Relaxed crystal structures

RbZn2(BO3)Cl2 (R32), relaxed in r2SCAN+rVV10:
{"group": "R32", "cell": {"a": 4.963, "c": 26.896}, "sites": [["Rb", "3a", 0, 0, 0], ["Zn", "6c", 0, 0, 0.1929], ["B", "3b", 0, 0, 0.5], ["O", "9e", 0.7233, 0, 0.5], ["Cl", "6c", 0, 0, 0.2765]]}

CsZn2(BO3)F2 (R32), relaxed in r2SCAN+rVV10:
{"group": "R32", "cell": {"a": 4.971, "c": 20.752}, "sites": [["Cs", "3a", 0, 0, 0], ["Zn", "6c", 0, 0, 0.2006], ["B", "3b", 0, 0, 0.5], ["O", "9e", 0.7238, 0, 0.5], ["F", "6c", 0, 0, 0.2904]]}

KZn2(BO3)Cl2 (R32), relaxed in r2SCAN+rVV10:
{"group": "R32", "cell": {"a": 4.939, "c": 25.92}, "sites": [["K", "3a", 0, 0, 0], ["Zn", "6c", 0, 0, 0.1948], ["B", "3b", 0, 0, 0.5], ["O", "9e", 0.7222, 0, 0.5], ["Cl", "6c", 0, 0, 0.2814]]}

RbZn2(BO3)F2 (R32), relaxed in r2SCAN+rVV10:
{"group": "R32", "cell": {"a": 4.945, "c": 16.487}, "sites": [["Rb", "3a", 0, 0, 0], ["Zn", "6c", 0, 0, 0.2135], ["B", "3b", 0, 0, 0.5], ["O", "9e", 0.7212, 0, 0.5], ["F", "6c", 0, 0, 0.3264]]}

Mg3ZnO3F2 (P3m1), relaxed in r2SCAN+rVV10:
{"group": "P3m1", "cell": {"a": 3.001, "c": 11.603}, "sites": [["F", "1a", 0, 0, 0.1037], ["Mg", "1b", "1/3", "2/3", 0.1854], ["O", "1c", "2/3", "1/3", 0.2876], ["Zn", "1a", 0, 0, 0.3951], ["O", "1b", "1/3", "2/3", 0.5025], ["Mg", "1c", "2/3", "1/3", 0.6042], ["O", "1a", 0, 0, 0.7083], ["Mg", "1b", "1/3", "2/3", 0.8127], ["F", "1c", "2/3", "1/3", 0.8942]]}

CsZn2(BO3)F2 (R32), relaxed in r2SCAN:
{"group": "R32", "cell": {"a": 4.965, "c": 22.152}, "sites": [["Cs", "3a", 0, 0, 0], ["Zn", "6c", 0, 0, 0.199], ["B", "3b", 0, 0, 0.5], ["O", "9e", 0.7235, 0, 0.5], ["F", "6c", 0, 0, 0.2836]]}

CsZn2(BO3)F2 (P321), relaxed in r2SCAN+rVV10:
{"group": "P321", "cell": {"a": 4.963, "c": 7.225}, "sites": [["Cs", "1a", 0, 0, 0], ["B", "1b", 0, 0, 0.5], ["O", "3f", 0.2761, 0, 0.5], ["Zn", "2d", "1/3", "2/3", 0.5977], ["F", "2d", "1/3", "2/3", 0.8565]]}

NaZn2(BO3)Cl2 (R32), relaxed in r2SCAN+rVV10:
{"group": "R32", "cell": {"a": 4.881, "c": 24.857}, "sites": [["Na", "3a", 0, 0, 0], ["Zn", "6c", 0, 0, 0.1979], ["B", "3b", 0, 0, 0.5], ["O", "9e", 0.7197, 0, 0.5], ["Cl", "6c", 0, 0, 0.288]]}

MgZnB2O5 (P-1), relaxed in r2SCAN+rVV10:
{"group": "P-1", "cell": {"a": 3.116, "b": 6.113, "c": 9.198, "alpha": 103.87, "beta": 89.85, "gamma": 92.82}, "sites": [["Zn", "2i", 0.7444, 0.2155, 0.3595], ["Mg", "2i", 0.2314, 0.371, 0.1016], ["B", "2i", 0.6882, 0.6821, 0.3559], ["B", "2i", 0.3251, 0.8793, 0.1681], ["O", "2i", 0.2677, 0.694, 0.0528], ["O", "2i", 0.2008, 0.09, 0.1759], ["O", "2i", 0.7402, 0.4793, 0.2574], ["O", "2i", 0.5373, 0.8611, 0.3017], ["O", "2i", 0.7586, 0.7221, 0.5047]]}

ZnBeB2O5 (P-1), relaxed in r2SCAN+rVV10:
{"group": "P-1", "cell": {"a": 2.978, "b": 6.444, "c": 9.257, "alpha": 107.83, "beta": 88.89, "gamma": 91.98}, "sites": [["Zn", "2i", 1.1202, 0.2458, 0.3798], ["Be", "2i", 0.1457, 0.2773, 0.1013], ["B", "2i", 0.338, 0.663, 0.3323], ["B", "2i", 0.3224, 0.8676, 0.1374], ["O", "2i", 0.3497, 0.7315, -0.0091], ["O", "2i", 0.1317, 0.066, 0.1686], ["O", "2i", 1.1371, 0.4671, 0.2613], ["O", "2i", 0.4735, 0.8128, 0.2609], ["O", "2i", 0.3855, 0.7252, 0.4877]]}

NaZnB2O4F (P21), relaxed in r2SCAN+rVV10:
{"group": "P2_1", "cell": {"a": 5.778, "b": 4.007, "c": 8.729, "beta": 80.68}, "sites": [["Na", "2a", 0.4526, 0.7488, 0.3183], ["Zn", "2a", 0.0153, 0.044, 0.1575], ["B", "2a", 0.6142, 0.1324, 0.0073], ["B", "2a", 0.9456, 0.646, 0.4336], ["O", "2a", 0.827, 0.2511, 0.0186], ["O", "2a", 0.5466, 0.8172, 0.0601], ["O", "2a", 0.845, 0.7524, 0.3156], ["O", "2a", 0.8884, 0.3337, 0.5008], ["F", "2a", 0.2613, 0.279, 0.2483]]}

Zn2Al2S5 (P3m1), relaxed in r2SCAN+rVV10:
{"group": "P3m1", "cell": {"a": 3.676, "c": 14.675}, "sites": [["S", "1a", 0, 0, 0.1004], ["Zn", "1b", "1/3", "2/3", 0.1517], ["S", "1b", "1/3", "2/3", 0.3192], ["Al", "1c", "2/3", "1/3", 0.3981], ["S", "1a", 0, 0, 0.4896], ["Zn", "1a", 0, 0, 0.6411], ["S", "1b", "1/3", "2/3", 0.707], ["Al", "1b", "1/3", "2/3", 0.861], ["S", "1c", "2/3", "1/3", 0.9176]]}

Zn2Al2S5 (R-3m), relaxed in r2SCAN+rVV10:
{"group": "R-3m", "cell": {"a": 3.634, "c": 45.104}, "sites": [["S", "3a", 0, 0, 0], ["Zn", "6c", 0, 0, 0.6992], ["S", "6c", 0, 0, 0.3943], ["Al", "6c", 0, 0, 0.4422], ["S", "6c", 0, 0, 0.7973]]}
